Relaxed structures from a DFT study of Fe on Al's site at the threading edge (a-type) dislocation in AlN (P63mc)

They can include metastable forms and reference structures, such as a clean host or a free molecule. Learned potentials proposed many of the starting structures, and made any amorphous part.

The defect in the dipole's cell (Al339FeN340, charge +1, net moment 4 μB), relaxed in r2SCAN:
680
Lattice="26.4386 0 -0.0002 1.6211 26.9622 -0.0001 0 0 9.9566" pbc="T T T"
Al 19.377 16.477 0.01
Al 16.454 16.724 0
Al 18.118 19.405 0.027
Al 16.869 22.166 0.003
Al 19.907 22.098 0.103
N 8.996 9.065 1.817
N 22.226 16.201 1.836
N 23.587 18.966 1.841
N 21.019 19.224 1.83
N 22.156 0.15 1.901
N 18.887 0.207 1.903
N 25.453 0.238 1.898
N 2.343 0.409 1.896
N 15.561 0.397 1.9
N 5.667 0.586 1.897
N 12.246 0.584 1.9
N 8.959 0.67 1.9
N 20.548 2.827 1.895
N 23.781 2.824 1.894
N 0.612 2.919 1.895
N 17.299 2.919 1.898
N 3.929 3.088 1.896
N 13.993 3.102 1.898
N 7.29 3.301 1.899
N 10.64 3.313 1.901
N 18.995 5.53 1.892
N 22.174 5.479 1.89
N 25.36 5.511 1.89
N 2.145 5.63 1.894
N 15.787 5.659 1.898
N 5.438 5.846 1.902
N 12.5 5.884 1.905
N 8.986 6.253 1.93
N 20.66 8.193 1.882
N 23.723 8.176 1.881
N 17.62 8.306 1.884
N 26.779 8.259 1.88
N 3.343 8.443 1.877
N 14.639 8.498 1.88
N 6.226 8.731 1.854
N 11.773 8.778 1.854
N 22.203 10.878 1.873
N 25.191 10.92 1.871
N 19.226 10.974 1.877
N 1.701 11.1 1.873
N 16.296 11.181 1.881
N 4.605 11.354 1.868
N 13.392 11.408 1.871
N 7.497 11.616 1.854
N 10.493 11.634 1.855
N 20.74 13.619 1.868
N 23.691 13.571 1.859
N 26.612 13.752 1.869
N 17.844 13.87 1.884
N 3.076 14.007 1.872
N 14.926 14.075 1.879
N 6.001 14.229 1.868
N 8.996 14.314 1.867
N 11.994 14.259 1.871
N 25.105 16.375 1.858
N 19.389 16.548 1.892
N 1.546 16.663 1.874
N 16.464 16.752 1.887
N 4.486 16.869 1.873
N 13.51 16.912 1.881
N 7.484 16.981 1.874
N 10.507 16.994 1.876
N 26.362 19.304 1.866
N 18.095 19.411 1.894
N 2.877 19.5 1.876
N 5.911 19.625 1.879
N 15.105 19.559 1.887
N 8.984 19.678 1.881
N 12.058 19.655 1.884
N 24.043 21.779 1.903
N 20.041 21.977 1.89
N 27.371 22.031 1.894
N 16.884 22.145 1.9
N 4.169 22.202 1.89
N 7.368 22.306 1.889
N 10.545 22.333 1.89
N 13.712 22.277 1.894
N 22.121 24.42 1.914
N 25.479 24.506 1.905
N 2.39 24.704 1.896
N 18.737 24.67 1.905
N 15.438 24.846 1.9
N 5.689 24.871 1.894
N 8.948 24.967 1.895
N 12.185 24.959 1.897
Al 18.91 2.022 2.475
Al 22.162 1.965 2.474
Al 25.433 2.042 2.474
Al 2.303 2.203 2.475
Al 15.609 2.197 2.476
Al 5.639 2.389 2.475
Al 12.283 2.393 2.476
Al 8.965 2.485 2.475
Al 20.574 4.628 2.476
Al 23.773 4.624 2.475
Al 0.558 4.713 2.476
Al 17.364 4.72 2.477
Al 3.829 4.876 2.479
Al 14.1 4.895 2.479
Al 7.181 5.088 2.501
Al 10.74 5.11 2.496
Al 19.103 7.326 2.48
Al 22.187 7.274 2.478
Al 25.279 7.305 2.478
Al 1.911 7.42 2.48
Al 16.053 7.453 2.482
Al 4.914 7.612 2.482
Al 13.072 7.649 2.483
Al 7.752 7.92 2.486
Al 10.262 7.952 2.491
Al 20.689 9.98 2.479
Al 23.711 9.961 2.476
Al 26.719 10.049 2.476
Al 17.698 10.1 2.481
Al 3.238 10.239 2.475
Al 14.761 10.298 2.478
Al 6.139 10.508 2.47
Al 11.865 10.55 2.473
Al 9 10.763 2.469
Al 22.206 12.648 2.475
Al 25.2 12.694 2.473
Al 19.227 12.753 2.481
Al 1.7 12.889 2.473
Al 16.315 12.979 2.48
Al 4.607 13.141 2.472
Al 13.402 13.193 2.476
Al 7.519 13.366 2.474
Al 10.481 13.383 2.476
Al 23.715 15.319 2.471
Al 20.723 15.373 2.485
Al 26.629 15.53 2.472
Al 17.851 15.664 2.489
Al 3.082 15.798 2.473
Al 14.933 15.865 2.482
Al 6.015 16.002 2.475
Al 11.985 16.031 2.479
Al 8.997 16.082 2.476
Al 22.237 17.905 2.456
Al 25.076 18.135 2.468
Al 19.478 18.352 2.481
Al 1.47 18.456 2.473
Al 16.544 18.543 2.489
Al 4.432 18.653 2.473
Al 13.55 18.696 2.48
Al 7.461 18.761 2.474
Al 10.513 18.774 2.476
Al 22.689 20.516 2.451
Al 25.843 21.042 2.463
Al 18.438 21.19 2.472
Al 2.616 21.272 2.468
Al 15.254 21.346 2.477
Al 5.8 21.406 2.471
Al 12.109 21.441 2.476
Al 8.962 21.463 2.473
Al 23.836 23.599 2.471
Al 20.366 23.705 2.471
Al 27.215 23.815 2.471
Al 17.037 23.94 2.473
Al 4.082 23.988 2.471
Al 7.339 24.096 2.473
Al 10.561 24.125 2.474
Al 13.78 24.071 2.476
Al 22.134 26.267 2.474
Al 25.444 26.323 2.473
Al 2.338 26.497 2.473
Al 18.803 26.465 2.474
Al 15.485 26.647 2.475
Al 5.66 26.665 2.473
Al 8.947 26.768 2.473
Al 12.205 26.762 2.474
N 7.719 7.835 4.34
N 10.293 7.854 4.341
N 9.002 10.733 4.327
N 7.529 13.347 4.35
N 23.719 15.3 4.342
N 22.219 17.865 4.308
N 25.07 18.113 4.333
N 18.908 2.04 4.387
N 22.162 1.982 4.386
N 25.434 2.065 4.384
N 2.304 2.231 4.385
N 15.608 2.222 4.387
N 5.644 2.417 4.389
N 12.281 2.416 4.391
N 8.966 2.507 4.391
N 20.575 4.639 4.38
N 23.772 4.637 4.379
N 0.554 4.731 4.38
N 17.368 4.733 4.382
N 3.826 4.899 4.384
N 14.107 4.913 4.386
N 7.203 5.125 4.392
N 10.732 5.137 4.393
N 19.109 7.324 4.372
N 22.187 7.276 4.371
N 25.274 7.306 4.369
N 1.898 7.414 4.367
N 16.07 7.443 4.37
N 4.885 7.589 4.361
N 13.107 7.622 4.363
N 20.686 9.974 4.366
N 23.711 9.956 4.364
N 26.724 10.037 4.363
N 17.693 10.085 4.368
N 3.244 10.22 4.362
N 14.759 10.279 4.367
N 6.145 10.481 4.352
N 11.863 10.521 4.353
N 22.203 12.64 4.359
N 19.213 12.738 4.365
N 25.21 12.68 4.356
N 1.715 12.87 4.36
N 16.307 12.962 4.371
N 4.622 13.121 4.359
N 13.392 13.173 4.364
N 10.477 13.364 4.351
N 20.706 15.355 4.356
N 26.639 15.512 4.355
N 17.853 15.654 4.377
N 3.092 15.779 4.362
N 14.93 15.85 4.372
N 6.023 15.988 4.36
N 11.982 16.018 4.364
N 9 16.071 4.36
N 1.462 18.439 4.363
N 19.5 18.354 4.368
N 16.558 18.533 4.384
N 4.428 18.645 4.367
N 13.555 18.689 4.376
N 7.461 18.757 4.369
N 10.514 18.77 4.371
N 22.609 20.544 4.375
N 25.798 21.044 4.394
N 18.423 21.182 4.389
N 2.597 21.278 4.384
N 15.263 21.346 4.387
N 5.793 21.415 4.379
N 12.114 21.446 4.381
N 8.962 21.47 4.378
N 23.826 23.606 4.4
N 20.363 23.758 4.389
N 27.205 23.835 4.388
N 4.079 24.009 4.384
N 17.041 23.955 4.394
N 7.34 24.114 4.383
N 10.564 24.14 4.383
N 13.784 24.085 4.387
N 22.132 26.283 4.396
N 25.443 26.344 4.39
N 2.338 26.525 4.386
N 18.801 26.496 4.388
N 5.663 26.693 4.386
N 15.484 26.67 4.39
N 8.95 26.79 4.386
N 12.206 26.782 4.388
Al 5.428 5.855 4.939
Al 12.514 5.891 4.938
Al 8.989 6.309 4.859
Al 8.998 9.005 4.939
Al 23.568 18.936 4.933
Al 18.885 0.24 4.965
Al 22.159 0.179 4.963
Al 25.459 0.271 4.962
Al 2.347 0.442 4.963
Al 15.553 0.432 4.966
Al 5.67 0.613 4.961
Al 12.242 0.61 4.963
Al 8.958 0.691 4.961
Al 20.549 2.848 4.963
Al 23.784 2.847 4.962
Al 0.615 2.946 4.96
Al 17.298 2.944 4.962
Al 3.929 3.117 4.959
Al 13.992 3.128 4.96
Al 7.29 3.33 4.953
Al 10.639 3.338 4.953
Al 18.999 5.539 4.961
Al 22.176 5.49 4.961
Al 25.359 5.523 4.959
Al 2.138 5.642 4.955
Al 15.796 5.669 4.956
Al 20.66 8.188 4.965
Al 23.724 8.172 4.963
Al 17.622 8.295 4.965
Al 26.779 8.252 4.962
Al 3.34 8.428 4.962
Al 14.645 8.479 4.964
Al 6.23 8.697 4.953
Al 11.768 8.739 4.954
Al 22.203 10.864 4.966
Al 25.2 10.904 4.964
Al 19.217 10.954 4.968
Al 1.714 11.079 4.962
Al 16.284 11.157 4.966
Al 4.621 11.329 4.96
Al 13.379 11.381 4.964
Al 7.512 11.585 4.958
Al 10.482 11.603 4.96
Al 23.702 13.546 4.965
Al 20.729 13.592 4.971
Al 26.631 13.728 4.962
Al 17.828 13.842 4.97
Al 3.097 13.982 4.961
Al 14.909 14.05 4.969
Al 6.019 14.206 4.962
Al 11.98 14.236 4.966
Al 8.998 14.296 4.961
Al 22.23 16.167 4.954
Al 25.118 16.35 4.96
Al 19.385 16.524 4.966
Al 1.562 16.639 4.962
Al 16.451 16.729 4.977
Al 4.498 16.852 4.965
Al 13.499 16.895 4.971
Al 7.488 16.969 4.965
Al 10.502 16.982 4.967
Al 21.08 19.147 4.978
Al 26.346 19.279 4.971
Al 18.105 19.396 4.988
Al 2.87 19.489 4.969
Al 5.909 19.622 4.967
Al 15.102 19.55 4.98
Al 8.981 19.677 4.967
Al 12.055 19.651 4.971
Al 24.023 21.789 4.964
Al 27.363 22.047 4.967
Al 4.166 22.217 4.966
Al 16.865 22.168 4.983
Al 7.367 22.319 4.966
Al 10.543 22.343 4.967
Al 13.708 22.289 4.972
Al 22.125 24.46 4.972
Al 25.485 24.539 4.966
Al 2.393 24.734 4.965
Al 18.718 24.723 4.978
Al 5.692 24.896 4.964
Al 15.43 24.873 4.97
Al 8.948 24.987 4.964
Al 12.182 24.979 4.966
Al 19.895 22.112 5.078
N 6.226 8.731 6.832
N 11.773 8.778 6.832
N 8.996 9.065 6.796
N 25.192 10.919 6.85
N 4.605 11.354 6.847
N 13.392 11.408 6.85
N 7.498 11.616 6.833
N 10.493 11.634 6.833
N 20.74 13.618 6.847
N 23.693 13.568 6.841
N 26.613 13.75 6.847
N 6.002 14.228 6.846
N 8.997 14.314 6.845
N 11.994 14.259 6.849
N 22.233 16.191 6.813
N 25.109 16.372 6.836
N 23.608 18.964 6.796
N 22.155 0.15 6.879
N 18.887 0.208 6.881
N 25.452 0.237 6.877
N 2.343 0.409 6.874
N 15.56 0.398 6.878
N 5.667 0.586 6.876
N 12.246 0.584 6.878
N 8.959 0.67 6.878
N 20.548 2.827 6.873
N 23.78 2.824 6.873
N 0.612 2.919 6.873
N 17.299 2.919 6.876
N 3.928 3.088 6.874
N 13.993 3.102 6.877
N 7.289 3.301 6.878
N 10.64 3.313 6.879
N 18.995 5.53 6.871
N 22.174 5.479 6.868
N 25.36 5.511 6.868
N 2.145 5.629 6.873
N 15.787 5.659 6.876
N 5.438 5.845 6.881
N 12.5 5.884 6.883
N 8.986 6.253 6.908
N 20.66 8.193 6.861
N 23.724 8.175 6.859
N 17.62 8.306 6.862
N 26.779 8.258 6.858
N 3.343 8.443 6.855
N 14.639 8.498 6.858
N 22.204 10.877 6.851
N 19.226 10.974 6.856
N 1.701 11.099 6.851
N 16.296 11.181 6.859
N 17.846 13.872 6.862
N 3.077 14.006 6.851
N 14.926 14.076 6.858
N 19.394 16.559 6.863
N 1.549 16.662 6.851
N 16.464 16.752 6.865
N 4.488 16.869 6.852
N 13.511 16.912 6.859
N 7.485 16.981 6.852
N 10.507 16.994 6.854
N 21.049 19.226 6.853
N 26.37 19.303 6.853
N 18.101 19.408 6.874
N 2.88 19.5 6.855
N 5.913 19.625 6.858
N 15.107 19.558 6.87
N 8.984 19.678 6.86
N 12.059 19.655 6.863
N 24.023 21.771 6.884
N 20.038 21.985 6.86
N 27.367 22.03 6.872
N 16.884 22.145 6.881
N 4.168 22.202 6.868
N 7.368 22.306 6.867
N 10.545 22.333 6.869
N 13.712 22.277 6.873
N 22.119 24.422 6.893
N 25.476 24.503 6.884
N 2.389 24.703 6.875
N 18.735 24.674 6.884
N 15.438 24.846 6.879
N 5.689 24.871 6.872
N 8.948 24.967 6.873
N 12.185 24.959 6.875
Al 6.14 10.508 7.449
Al 9 10.763 7.448
Al 4.608 13.141 7.45
Al 23.717 15.317 7.444
Al 20.723 15.376 7.45
Al 26.632 15.528 7.448
Al 22.241 17.91 7.374
Al 25.077 18.134 7.437
Al 19.514 18.368 7.428
Al 22.648 20.483 7.404
Al 25.833 21.039 7.435
Al 18.444 21.189 7.44
Al 2.614 21.272 7.445
Al 5.8 21.406 7.449
Al 23.83 23.592 7.447
Al 20.363 23.704 7.448
Al 27.213 23.814 7.449
Al 4.082 23.987 7.45
Al 18.91 2.022 7.454
Al 22.162 1.965 7.453
Al 25.433 2.042 7.453
Al 2.303 2.203 7.453
Al 15.609 2.198 7.454
Al 5.639 2.389 7.453
Al 12.283 2.393 7.454
Al 8.965 2.485 7.454
Al 20.574 4.628 7.454
Al 23.773 4.624 7.454
Al 0.558 4.713 7.454
Al 17.364 4.72 7.455
Al 3.83 4.876 7.457
Al 14.1 4.895 7.458
Al 7.181 5.088 7.479
Al 10.74 5.11 7.474
Al 19.103 7.326 7.458
Al 22.187 7.274 7.456
Al 25.279 7.305 7.456
Al 1.911 7.42 7.458
Al 16.053 7.454 7.46
Al 4.915 7.611 7.46
Al 13.072 7.649 7.461
Al 7.752 7.92 7.464
Al 10.262 7.952 7.469
Al 20.689 9.98 7.457
Al 23.711 9.961 7.454
Al 26.72 10.048 7.454
Al 17.698 10.1 7.459
Al 3.238 10.238 7.453
Al 14.761 10.299 7.456
Al 11.865 10.55 7.451
Al 22.206 12.648 7.452
Al 25.202 12.692 7.451
Al 19.226 12.753 7.458
Al 1.701 12.888 7.45
Al 16.316 12.98 7.457
Al 13.402 13.193 7.455
Al 7.519 13.366 7.452
Al 10.482 13.383 7.454
Al 17.858 15.67 7.457
Al 3.083 15.797 7.45
Al 14.935 15.865 7.459
Al 6.015 16.001 7.453
Al 11.986 16.031 7.456
Al 8.998 16.082 7.454
Al 1.474 18.454 7.451
Al 16.554 18.542 7.461
Al 4.433 18.653 7.452
Al 13.552 18.695 7.458
Al 7.462 18.76 7.453
Al 10.513 18.774 7.455
Al 15.255 21.345 7.455
Al 12.109 21.441 7.454
Al 8.962 21.463 7.452
Al 17.037 23.94 7.451
Al 7.339 24.096 7.451
Al 10.561 24.125 7.453
Al 13.78 24.071 7.454
Al 22.133 26.267 7.452
Al 25.443 26.321 7.45
Al 2.338 26.496 7.451
Al 18.802 26.467 7.453
Al 15.485 26.647 7.453
Al 5.66 26.665 7.451
Al 8.947 26.768 7.452
Al 12.205 26.762 7.452
N 19.109 7.324 9.35
N 22.187 7.276 9.349
N 25.274 7.307 9.347
N 1.898 7.415 9.345
N 16.07 7.442 9.348
N 4.884 7.589 9.339
N 13.106 7.621 9.341
N 7.719 7.835 9.318
N 10.293 7.854 9.319
N 20.686 9.974 9.344
N 23.711 9.957 9.342
N 26.723 10.039 9.341
N 17.692 10.084 9.346
N 3.244 10.221 9.34
N 14.758 10.278 9.345
N 6.145 10.481 9.33
N 11.863 10.521 9.331
N 9.002 10.733 9.305
N 22.203 12.641 9.337
N 19.211 12.736 9.343
N 25.207 12.686 9.335
N 1.714 12.872 9.339
N 16.304 12.959 9.348
N 4.622 13.121 9.338
N 13.392 13.173 9.342
N 7.529 13.347 9.328
N 10.477 13.364 9.329
N 20.705 15.35 9.329
N 23.705 15.317 9.32
N 26.633 15.515 9.333
N 3.09 15.779 9.34
N 6.022 15.988 9.338
N 11.982 16.018 9.343
N 9 16.072 9.339
N 22.19 17.881 9.264
N 25.032 18.114 9.313
N 1.449 18.435 9.342
N 4.424 18.644 9.346
N 7.46 18.757 9.347
N 10.517 18.77 9.349
N 18.908 2.04 9.365
N 22.162 1.982 9.364
N 25.434 2.066 9.362
N 2.304 2.232 9.363
N 15.609 2.221 9.365
N 5.644 2.417 9.368
N 12.281 2.416 9.369
N 8.966 2.507 9.369
N 20.575 4.639 9.358
N 23.772 4.637 9.357
N 0.554 4.731 9.358
N 17.368 4.733 9.361
N 3.826 4.899 9.362
N 14.107 4.913 9.365
N 7.204 5.125 9.37
N 10.732 5.137 9.371
N 17.849 15.645 9.35
N 14.932 15.85 9.351
N 19.525 18.304 9.364
N 16.588 18.529 9.36
N 13.565 18.687 9.354
N 22.645 20.549 9.354
N 25.804 21.045 9.369
N 18.435 21.173 9.364
N 2.597 21.277 9.361
N 15.268 21.344 9.366
N 5.793 21.414 9.357
N 12.117 21.445 9.359
N 8.963 21.47 9.356
N 23.829 23.607 9.377
N 20.367 23.749 9.371
N 27.206 23.835 9.367
N 4.079 24.008 9.363
N 17.044 23.952 9.372
N 7.34 24.114 9.361
N 10.564 24.139 9.362
N 13.786 24.083 9.366
N 22.132 26.281 9.374
N 25.443 26.345 9.368
N 2.339 26.525 9.364
N 18.802 26.493 9.368
N 5.663 26.692 9.364
N 15.485 26.668 9.368
N 8.95 26.789 9.365
N 12.206 26.781 9.366
Al 8.989 6.309 9.838
Al 18.885 0.24 9.943
Al 22.159 0.179 9.941
Al 25.46 0.272 9.94
Al 2.348 0.442 9.941
Al 15.554 0.431 9.944
Al 5.67 0.613 9.94
Al 12.242 0.61 9.941
Al 8.958 0.691 9.939
Al 20.549 2.848 9.941
Al 23.784 2.847 9.94
Al 0.615 2.946 9.938
Al 17.298 2.943 9.94
Al 3.929 3.117 9.937
Al 13.992 3.128 9.938
Al 7.291 3.33 9.931
Al 10.639 3.338 9.931
Al 18.999 5.539 9.939
Al 22.176 5.49 9.939
Al 25.359 5.523 9.937
Al 2.137 5.643 9.933
Al 15.796 5.668 9.934
Al 5.428 5.855 9.917
Al 12.514 5.891 9.916
Al 20.66 8.188 9.943
Al 23.724 8.173 9.941
Al 17.622 8.294 9.944
Al 26.778 8.254 9.941
Al 3.339 8.429 9.94
Al 14.644 8.479 9.942
Al 6.23 8.697 9.931
Al 11.768 8.739 9.933
Al 8.998 9.005 9.917
Al 22.203 10.863 9.945
Al 25.199 10.907 9.942
Al 19.216 10.952 9.947
Al 1.714 11.08 9.941
Al 16.283 11.154 9.945
Al 4.62 11.329 9.938
Al 13.379 11.381 9.942
Al 7.511 11.585 9.936
Al 10.482 11.603 9.938
Al 20.728 13.584 9.948
Al 23.698 13.551 9.943
Al 26.63 13.73 9.941
Al 17.824 13.834 9.947
Al 3.097 13.981 9.94
Al 14.908 14.049 9.947
Al 6.018 14.206 9.94
Al 11.979 14.236 9.944
Al 8.997 14.296 9.94
Al 22.211 16.157 9.949
Al 25.113 16.35 9.942
Al 1.559 16.637 9.942
Al 4.497 16.851 9.943
Al 7.488 16.969 9.943
Al 10.503 16.982 9.945
Al 23.557 18.964 9.944
Fe 21.068 19.204 9.906
Al 26.336 19.28 9.943
Al 2.864 19.487 9.947
Al 5.907 19.621 9.945
Al 8.982 19.676 9.945
Al 12.059 19.65 9.949
Al 24.053 21.798 9.941
Al 27.367 22.047 9.944
Al 4.166 22.216 9.944
Al 7.367 22.318 9.944
Al 10.544 22.342 9.945
Al 13.71 22.287 9.95
Al 25.488 24.542 9.943
Al 2.393 24.735 9.943
Al 5.692 24.896 9.943
Al 15.432 24.872 9.948
Al 8.949 24.987 9.942
Al 12.182 24.978 9.944
Al 13.5 16.893 9.95
Al 15.114 19.548 9.955
Al 22.127 24.458 9.95
Al 18.721 24.718 9.955
